Relaxed structures: amorphous Ta62Si38

A learned potential made each cell by melting and quenching, and DFT then relaxed it at 0 K.

A cell of the glass, with its volume free (38 Si and 62 Ta atoms), relaxed in r2SCAN:
100
Lattice="11.7695 0 0 0 11.7695 0 0 0 11.7695" pbc="T T T"
Ta 11.4 3.577 0.013
Ta 7.128 8.883 0.133
Ta 2.612 2.711 0.225
Ta 8.476 1.797 0.26
Si 7.07 11.437 0.446
Si 10.728 0.662 0.471
Ta 4.688 4.632 0.452
Si 6.798 6.22 0.57
Si 3.076 6.725 1.073
Ta 8.513 4.44 1.222
Si 2.214 0.215 1.357
Si 10.426 6.021 1.373
Ta 4.683 10.825 1.383
Ta 2.313 9.391 1.703
Si 6.357 3.069 1.77
Ta 9.313 10.609 1.78
Ta 1.067 5.27 1.86
Ta 11.544 8.348 1.888
Ta 5.213 7.658 2.019
Ta 8.503 7.671 2.139
Ta 4.217 1.739 2.394
Ta 1.185 2.305 2.533
Si 6.803 9.969 2.514
Si 10.75 3.723 2.648
Si 10.05 1.376 2.683
Ta 7.406 0.91 2.931
Ta 0.057 11.166 2.866
Ta 3.632 4.445 3.012
Ta 6.628 5.509 3.041
Si 8.032 3.559 3.59
Si 4.015 9.266 3.682
Ta 2.676 6.932 3.835
Si 0.235 6.889 3.906
Ta 2.589 11.529 3.904
Ta 9.766 5.707 3.951
Ta 5.305 11.51 4.288
Ta 10.206 8.845 4.443
Si 9.419 11.423 4.511
Si 3.063 2.377 4.619
Ta 5.679 3.089 4.705
Ta 0.806 4.243 4.692
Si 7.794 7.275 4.659
Si 0.544 1.564 4.839
Ta 1.374 9.12 4.939
Ta 7.392 9.779 4.949
Ta 5.178 6.792 4.956
Ta 9.408 2.36 5.206
Si 3.411 4.894 5.529
Si 7.151 0.962 5.581
Ta 7.558 4.994 5.819
Ta 11.51 11.366 6.09
Ta 4.277 9.497 6.212
Si 10.221 4.77 6.36
Ta 0.34 6.566 6.425
Si 2.309 11.213 6.418
Si 2.928 7.276 6.576
Ta 4.352 1.129 6.667
Ta 9.307 7.182 6.799
Si 11.247 8.915 6.781
Si 2.357 2.604 7.034
Ta 11.628 2.711 7.099
Ta 6.504 7.849 7.216
Ta 8.974 9.857 7.233
Ta 5.236 5.181 7.447
Ta 6.473 11.113 7.412
Ta 9.088 0.76 7.49
Ta 6.733 2.7 7.514
Si 9.205 3.223 7.947
Ta 2.26 4.962 7.881
Ta 1.501 9.419 8.167
Si 3.802 10.766 8.369
Ta 8.041 5.495 8.512
Ta 1.513 0.578 8.564
Si 10.996 10.933 8.669
Ta 11.029 4.925 8.955
Si 1.115 6.927 8.967
Ta 3.717 7.965 9.022
Si 5.273 0.932 9.098
Ta 3.756 2.876 9.348
Ta 10.68 8.245 9.28
Si 8.014 8.496 9.293
Si 1.109 3.102 9.515
Si 7.633 1.356 9.604
Ta 10.607 1.682 9.715
Si 4.234 5.353 9.74
Ta 6.058 7.029 10.045
Ta 5.802 10.305 10.048
Ta 6.514 3.802 10.227
Si 9.107 3.806 10.444
Ta 8.936 10.957 10.364
Ta 1.993 5.249 10.818
Ta 2.93 10.977 10.774
Ta 8.972 6.383 10.949
Si 1.006 1.06 11.053
Si 11.52 6.433 11.092
Ta 1.611 8.167 11.128
Ta 0.035 10.383 11.228
Si 4.271 8.706 11.486
Ta 5.348 1.496 11.595
Si 9.747 8.79 11.712

A cell of the glass, with its volume free (38 Si and 62 Ta atoms), relaxed in r2SCAN:
100
Lattice="11.8196 0 0 0 11.8196 0 0 0 11.8196" pbc="T T T"
Si 7.527 3.485 0.204
Ta 10.392 8.502 0.182
Ta 9.443 5.254 0.263
Ta 0.785 6.274 0.251
Si 8.568 0.852 0.433
Ta 2.142 3.118 0.689
Ta 11.147 1.496 1.099
Ta 4.915 3.435 1.063
Si 2.657 7.908 1.136
Ta 5.16 8.116 1.095
Ta 1.096 9.956 1.051
Si 10.29 10.895 1.169
Ta 6.214 0.971 1.417
Ta 7.645 10.237 1.543
Ta 3.139 0.549 1.846
Si 4.965 10.52 1.793
Ta 3.119 5.62 1.989
Si 7.741 4.842 2.123
Si 10.705 6.703 2.118
Ta 8.173 7.454 2.188
Ta 0.029 4.412 2.739
Si 9.684 2.961 2.782
Si 1.019 1.898 2.888
Ta 8.873 0.538 2.973
Ta 1.062 7.883 3.095
Ta 10.231 9.201 3.111
Si 4.798 1.903 3.325
Ta 5.797 5.888 3.292
Si 6.131 8.79 3.342
Ta 0.399 11.231 3.362
Ta 2.888 3.447 3.508
Ta 3.32 9.86 3.561
Ta 7.161 2.806 3.689
Si 3.738 7.41 3.79
Ta 5.689 11.46 4.051
Ta 9.084 4.792 4.548
Si 1.665 5.567 4.454
Ta 2.722 0.728 4.615
Ta 8.028 10.01 4.613
Si 5.03 3.996 4.762
Ta 10.96 6.746 4.795
Si 10.21 11.381 4.866
Ta 7.598 7.139 5.075
Si 7.76 0.861 5.331
Ta 10.232 2.137 5.293
Si 0.991 2.621 5.252
Si 1.589 10.066 5.376
Ta 5.486 8.787 5.847
Ta 2.044 7.609 5.945
Ta 5.237 1.774 5.997
Ta 4.543 6.265 6.024
Ta 11.019 9.249 5.983
Ta 0.492 0.246 6.438
Ta 6.83 4.617 6.433
Ta 11.756 4.63 6.441
Ta 2.932 4.019 6.455
Si 6.329 11.269 6.59
Ta 3.695 10.739 6.697
Si 8.111 8.799 6.946
Si 2.888 1.489 7.14
Si 9.292 3.79 7.062
Ta 9.107 11.198 7.145
Ta 9.255 6.337 7.251
Si 11.672 7.145 7.418
Ta 7.757 1.558 7.891
Ta 10.711 1.87 8.22
Ta 3.932 7.928 8.196
Ta 1.265 9.341 8.171
Si 5.756 3.064 8.265
Si 1.145 3.212 8.305
Ta 6.677 7.065 8.31
Si 4.492 5.278 8.373
Si 11.176 11.043 8.482
Ta 1.897 6.06 8.597
Ta 4.921 0.63 8.692
Ta 6.51 9.999 8.73
Ta 9.843 8.763 8.912
Ta 1.732 0.328 9.071
Si 3.722 10.29 9.234
Ta 7.913 4.315 9.265
Ta 10.907 5.047 9.309
Ta 3.485 3.099 9.535
Si 0.122 7.555 9.933
Si 8.804 6.612 9.967
Si 11.381 0.816 10.444
Si 1.504 4.376 10.429
Si 5.259 8.14 10.377
Ta 9.161 11.025 10.403
Ta 6.545 1.746 10.533
Si 5.599 4.24 10.476
Si 0.074 10.042 10.475
Ta 9.523 2.595 10.597
Ta 2.453 8.624 10.591
Ta 3.659 5.929 11.031
Ta 7.678 8.619 11.109
Ta 5.511 10.736 11.206
Si 4.039 1.279 11.329
Si 1.562 0.437 11.656
Ta 6.659 6.082 11.734
Si 11.517 3.801 11.791

A cell of the glass, with its volume free (38 Si and 62 Ta atoms), relaxed in r2SCAN:
100
Lattice="11.7782 0 0 0 11.7782 0 0 0 11.7782" pbc="T T T"
Si 3.291 1.785 0.162
Ta 5.654 3.069 0.374
Ta 7.876 0.278 0.5
Ta 0.983 3.159 0.628
Si 1.533 9.688 0.635
Ta 9.592 7.455 0.696
Ta 3.83 10.861 0.663
Ta 10.867 10.577 0.822
Si 8.121 9.487 0.95
Si 8.293 3.062 1.149
Si 4.573 5.479 1.279
Ta 6.39 7.348 1.393
Ta 10.286 1.623 1.742
Ta 10.62 4.849 1.72
Ta 1.593 0.637 1.807
Ta 0.309 7.613 1.907
Ta 3.525 8.298 1.852
Ta 1.823 5.406 2.016
Ta 3.477 3.362 2.212
Ta 4.851 1.144 2.286
Ta 6.28 10.503 2.393
Si 8.307 5.879 2.451
Ta 6.404 4.158 2.722
Si 9.004 11.135 2.793
Si 10.56 9.237 3.189
Ta 7.609 1.512 3.333
Ta 1.353 10.009 3.257
Ta 0.537 2.932 3.351
Si 3.844 10.671 3.355
Ta 7.947 8.552 3.464
Si 5.366 8.364 3.728
Ta 9.438 3.679 3.798
Ta 4.344 5.97 3.887
Si 2.028 7.136 3.878
Si 2.678 1.643 4.03
Ta 11.206 0.411 4.106
Ta 9.873 6.884 4.185
Si 2.539 4.234 4.445
Si 5.672 0.178 4.588
Ta 0.107 5.278 4.76
Ta 5.034 2.887 4.91
Ta 7.068 5.706 4.933
Ta 3.176 8.985 5.248
Ta 0.279 8.25 5.268
Si 7.606 3.034 5.418
Si 6.903 9.856 5.448
Ta 9.413 10.057 5.478
Si 9.169 0.916 5.575
Si 11.032 2.842 5.803
Si 0.787 10.675 5.765
Ta 3.296 0.017 5.92
Ta 1.791 2.71 6.346
Ta 5.465 7.694 6.308
Si 4.945 5.155 6.389
Ta 2.467 6.024 6.359
Si 8.549 7.549 6.442
Ta 9.213 4.881 6.451
Ta 6.912 0.447 6.815
Si 4.985 10.094 6.86
Si 11.126 6.632 6.975
Si 4.526 1.875 7.214
Ta 11.684 0.691 7.49
Ta 6.484 3.533 7.623
Si 3.146 8.13 7.709
Ta 10.752 9.118 7.741
Ta 9.239 2.24 7.836
Si 9.237 11.318 7.885
Ta 11.421 4.326 8.091
Ta 7.537 9.255 8.143
Ta 1.692 10.116 8.078
Si 2.445 0.916 8.195
Ta 6.946 6.263 8.21
Si 2.349 4.332 8.38
Ta 4.217 6.065 8.798
Ta 1.247 6.727 8.919
Ta 4.655 11.403 8.947
Si 8.679 4.449 9.012
Si 5.301 8.397 8.952
Ta 9.724 6.894 9.286
Ta 4.154 2.467 9.61
Ta 0.956 2.58 9.649
Si 11.404 10.836 9.606
Si 7.291 11.508 9.599
Ta 7.309 2.305 10.047
Si 5.862 4.544 10.056
Ta 9.672 0.796 10.193
Ta 3.152 8.992 10.317
Ta 9.141 9.758 10.348
Ta 1.88 11.662 10.496
Si 7.548 7.676 10.637
Ta 0.072 8.548 10.612
Ta 10.184 3.319 10.866
Ta 3.102 4.603 11.022
Si 5.487 0.653 11.236
Ta 11.76 5.601 11.178
Ta 5.984 9.743 11.158
Si 4.658 7.094 11.262
Ta 8.02 5.257 11.534
Si 11.711 1.084 11.572
Si 2.061 7.05 11.668

A cell of the glass, with its volume free (38 Si and 62 Ta atoms), relaxed in r2SCAN:
100
Lattice="11.7846 0 0 0 11.7846 0 0 0 11.7846" pbc="T T T"
Ta 8.959 0.051 0.037
Si 7.961 2.548 0.047
Ta 5.35 3.17 0.001
Si 7.115 6.799 0.021
Ta 0.709 8.698 0.05
Ta 9.695 6.923 0.341
Si 11.179 1.872 0.62
Ta 6.39 0.508 0.74
Si 1.889 11.686 0.7
Ta 6.962 9.404 0.756
Si 3.292 5.082 0.865
Ta 3.897 9.838 1.111
Ta 10.623 4.346 1.25
Ta 2.019 2.67 1.251
Si 9.539 9.311 1.415
Ta 5.074 6.91 1.464
Ta 7.478 4.712 1.655
Ta 11.156 11.354 1.797
Si 11.614 6.825 2.014
Ta 2.429 7.448 2.06
Ta 4.059 1.036 2.309
Si 6.416 2.403 2.346
Ta 8.966 1.892 2.355
Ta 8.013 7.533 2.613
Si 0.934 9.458 2.561
Si 5.797 10.823 2.674
Ta 4.551 4.099 2.767
Ta 1.294 5.079 3.074
Ta 8.358 10.861 3.117
Ta 11.715 2.523 3.198
Ta 1.568 0.143 3.435
Ta 9.747 5.428 3.598
Si 6.152 5.902 3.645
Ta 5.356 8.509 3.868
Ta 10.444 8.916 3.944
Si 3.759 10.693 3.879
Si 3.628 6.245 4.015
Ta 2.488 3.019 4.342
Si 5.04 2.115 4.422
Ta 7.141 3.656 4.513
Ta 10.527 0.548 4.623
Si 9.604 2.974 4.579
Ta 2.187 8.681 4.672
Si 7.972 1.09 4.775
Si 11.723 6.747 4.795
Si 7.85 8.838 4.883
Ta 6.176 11.138 5.21
Si 0.386 10.611 5.437
Si 0.91 1.449 5.759
Ta 11.598 4.039 5.81
Ta 4.684 4.343 5.779
Ta 1.994 5.737 6.028
Ta 6.921 6.333 6.016
Ta 3.515 0.909 6.072
Si 8.825 4.618 6.077
Si 4.273 9.836 6.083
Ta 9.365 10.543 6.21
Ta 9.456 7.215 6.328
Ta 4.135 7.288 6.315
Ta 6.233 1.841 6.68
Si 2.383 3.298 6.904
Ta 11.756 8.569 6.852
Ta 9.091 2.038 7.071
Ta 6.617 8.962 7.227
Si 11.705 6.14 7.333
Ta 2.148 10.051 7.408
Si 7.406 11.585 7.51
Ta 11.709 0.042 7.855
Si 11.552 2.601 7.993
Si 3.689 5.272 8.103
Ta 6.758 4.155 8.231
Si 9.404 8.945 8.224
Ta 9.831 4.653 8.302
Si 5.688 6.674 8.258
Si 4.157 8.815 8.316
Ta 4.924 11.324 8.311
Si 2.508 0.569 8.575
Ta 4.189 2.692 8.64
Ta 1.185 4.547 8.886
Ta 2.041 7.304 8.932
Si 9.348 0.048 9.027
Ta 7.944 7.179 9.334
Si 0.451 9.469 9.316
Ta 10.927 7.148 9.471
Ta 6.983 1.418 9.596
Ta 7.517 10.217 9.71
Ta 9.967 2.321 10.066
Ta 2.855 10.132 10.227
Ta 1.09 1.873 10.307
Ta 5.423 8.367 10.38
Ta 5.058 5.573 10.48
Ta 8.255 4.735 10.614
Si 10.875 4.756 10.6
Si 2.885 3.711 10.728
Ta 9.963 9.478 10.722
Si 11.365 11.66 10.737
Si 5.305 10.833 10.846
Ta 3.763 1.04 10.995
Si 3.148 7.659 11.363
Ta 1.131 5.816 11.583

A cell of the glass, with its volume free (38 Si and 62 Ta atoms), relaxed in r2SCAN:
100
Lattice="11.7722 0 0 0 11.7722 0 0 0 11.7722" pbc="T T T"
Ta 1.566 3.555 0.009
Ta 9.679 7.063 0.157
Ta 6.682 11.223 0.309
Si 9.008 0.518 0.868
Si 5.722 4.7 0.976
Ta 1.195 6.393 1.117
Ta 8.976 9.696 1.182
Ta 6.774 2.129 1.321
Ta 3.918 2.771 1.312
Ta 8.355 4.741 1.323
Si 4.277 9.83 1.269
Si 7.381 7.306 1.37
Si 0.941 1.449 1.543
Ta 4.709 7.238 1.503
Ta 10.388 2.697 1.837
Si 3.298 5.102 1.824
Si 10.775 5.672 2.147
Ta 11.393 8.586 2.314
Ta 1.921 10.874 2.346
Ta 4.749 0.214 2.432
Si 2.169 8.296 2.626
Ta 6.552 9.479 2.599
Ta 10.742 11.509 2.635
Ta 1.192 3.915 2.89
Ta 7.769 0.236 3.376
Si 2.867 1.669 3.387
Si 7.897 2.963 3.387
Ta 5.962 4.827 3.464
Ta 8.892 7.049 3.523
Si 9.133 9.668 3.748
Si 6.063 7.338 3.909
Ta 3.395 6.455 3.958
Si 3.612 3.93 4.064
Ta 10.111 4.21 4.136
Ta 4.17 9.144 4.058
Ta 0.465 1.487 4.191
Si 9.751 1.652 4.262
Ta 5.412 2.088 4.517
Ta 0.481 6.739 4.486
Si 0.455 10.175 4.466
Si 5.543 11.177 4.741
Ta 2.785 11.452 5.079
Si 7.894 5.225 5.197
Si 0.502 4.274 5.444
Ta 7.152 9.292 5.437
Ta 10.019 11.282 5.629
Ta 10.285 8.365 5.763
Si 5.882 4.269 5.892
Ta 2.393 2.509 6.009
Ta 8.112 2.678 6.004
Si 2.797 7.991 6.044
Si 2.53 5.404 6.104
Ta 5.129 6.837 6.296
Si 0.693 0.497 6.62
Si 4.487 0.847 6.607
Ta 10.909 2.481 6.596
Ta 10.024 5.476 6.566
Si 8.036 7.258 6.722
Ta 6.967 0.169 6.785
Ta 1.155 9.752 6.944
Ta 4.529 9.941 7.042
Ta 0.596 6.784 7.545
Si 9.257 0.796 7.7
Ta 4.693 3.13 7.742
Ta 8.587 9.815 7.882
Ta 7.364 4.95 7.979
Ta 2.677 0.066 8.189
Si 10.939 8.918 8.173
Si 7.192 2.244 8.375
Si 11.679 4.487 8.441
Ta 6.221 7.987 8.498
Ta 2.53 4.616 8.578
Ta 3.032 7.732 8.672
Si 4.947 5.673 8.811
Ta 1.033 2.203 8.885
Ta 11.348 11.443 8.907
Ta 9.609 3.078 8.957
Ta 9.318 7.083 8.988
Si 6.483 10.504 9.039
Ta 5.204 0.825 9.156
Si 1.69 9.988 9.69
Ta 8.379 0.401 10.053
Si 3.52 2.703 10.173
Si 1.395 6.036 10.292
Si 9.636 9.543 10.309
Ta 4.286 10.271 10.333
Si 8.62 4.948 10.355
Ta 0.036 8.085 10.455
Ta 6.296 3.317 10.591
Si 4.685 7.759 10.649
Ta 6.641 6.205 10.864
Ta 7.202 8.851 10.911
Ta 3.777 5.336 11.109
Ta 2.14 0.421 11.17
Ta 11.128 1.505 11.178
Ta 10.941 4.591 11.207
Si 8.844 2.748 11.44
Si 4.746 0.957 11.634
Ta 2.454 8.577 11.721
Ta 11.559 10.543 11.77

A cell of the glass, with its volume free (38 Si and 62 Ta atoms), relaxed in r2SCAN:
100
Lattice="11.8031 0 0 0 11.8031 0 0 0 11.8031" pbc="T T T"
Ta 11.249 5.132 0.236
Ta 6.59 10.433 0.352
Ta 11.343 0.49 0.534
Ta 2.189 4.685 0.464
Si 3.049 7.179 0.596
Si 7.669 0.951 0.694
Si 4.344 3.36 0.812
Ta 9.972 7.427 0.989
Ta 4.841 0.89 1.052
Si 11.535 9.582 1.137
Si 2.217 11.689 1.14
Si 7.798 8.558 1.33
Ta 5.255 7.985 1.555
Ta 6.9 3.354 1.786
Si 9.311 4.406 1.798
Ta 9.232 10.61 1.92
Ta 2.369 2.24 2.103
Ta 2.201 9.372 2.112
Si 4.649 10.367 2.174
Ta 0.968 6.585 2.318
Ta 7.424 6.232 2.387
Ta 11.542 3.273 2.484
Ta 4.324 5.139 2.637
Ta 9.315 1.6 2.658
Ta 6.609 0.355 3.002
Ta 0.03 11.761 3.118
Si 1.954 4.454 3.217
Si 3.211 7.396 3.197
Si 4.901 2.504 3.261
Ta 10.336 6.301 3.462
Ta 6.701 9.429 3.547
Si 8.949 8.434 3.56
Ta 3.501 0.278 3.722
Ta 11.35 9.027 3.822
Si 5.561 7.083 4.183
Ta 9.074 4.171 4.312
Si 7.573 2.207 4.486
Si 1.082 1.732 4.572
Ta 6.069 4.548 4.635
Si 1.73 10.307 4.585
Ta 8.936 11.05 4.634
Ta 4.011 9.114 4.845
Si 0.652 6.944 4.999
Ta 3.182 3.163 5.104
Ta 0.288 4.46 5.077
Si 7.931 6.445 5.159
Si 5.597 11.109 5.293
Ta 10.218 1.806 5.364
Ta 3.337 6.277 5.489
Ta 5.456 1.832 5.852
Si 10.144 9.266 6.206
Ta 11.758 11.423 6.23
Ta 7.097 9.201 6.394
Ta 2.942 0.104 6.467
Ta 1.562 8.638 6.582
Ta 10.102 6.695 6.714
Si 7.954 1.246 6.809
Ta 7.712 4.004 6.774
Si 10.335 4.092 6.797
Si 4.786 4.412 6.871
Ta 0.784 2.528 6.984
Ta 5.932 6.807 7.022
Si 2.163 4.594 7.051
Ta 4.148 9.145 7.799
Ta 9.102 11.002 7.789
Ta 5.86 11.703 7.777
Si 1.545 10.569 8.12
Ta 3.57 2.479 8.225
Ta 10.129 2.024 8.326
Si 6.19 2.408 8.288
Si 0.63 6.82 8.492
Si 8.73 8.455 8.519
Si 8.26 5.936 8.591
Ta 3.196 6.276 8.625
Ta 11.28 9.237 8.655
Ta 0.999 1.023 9.075
Ta 6.002 4.931 9.15
Si 3.441 11.65 9.07
Ta 6.605 9.663 9.319
Si 8.151 3.282 9.392
Si 2.219 8.578 9.392
Ta 1.178 4.247 9.531
Si 5.153 7.546 9.68
Ta 7.855 0.645 9.834
Si 10.355 4.188 9.799
Si 10.551 0.019 9.898
Ta 10.246 6.802 9.876
Si 3.703 4.09 10.262
Si 5.378 0.137 10.403
Ta 1.11 10.563 10.769
Ta 6.088 2.686 10.887
Ta 7.399 7.512 10.875
Ta 9.589 9.665 10.913
Ta 2.881 1.615 11.058
Ta 8.27 5.02 11.328
Ta 0.749 7.675 11.288
Ta 3.827 10.056 11.391
Ta 9.53 2.552 11.657
Si 0.502 2.763 11.678
Ta 5.275 5.622 11.765
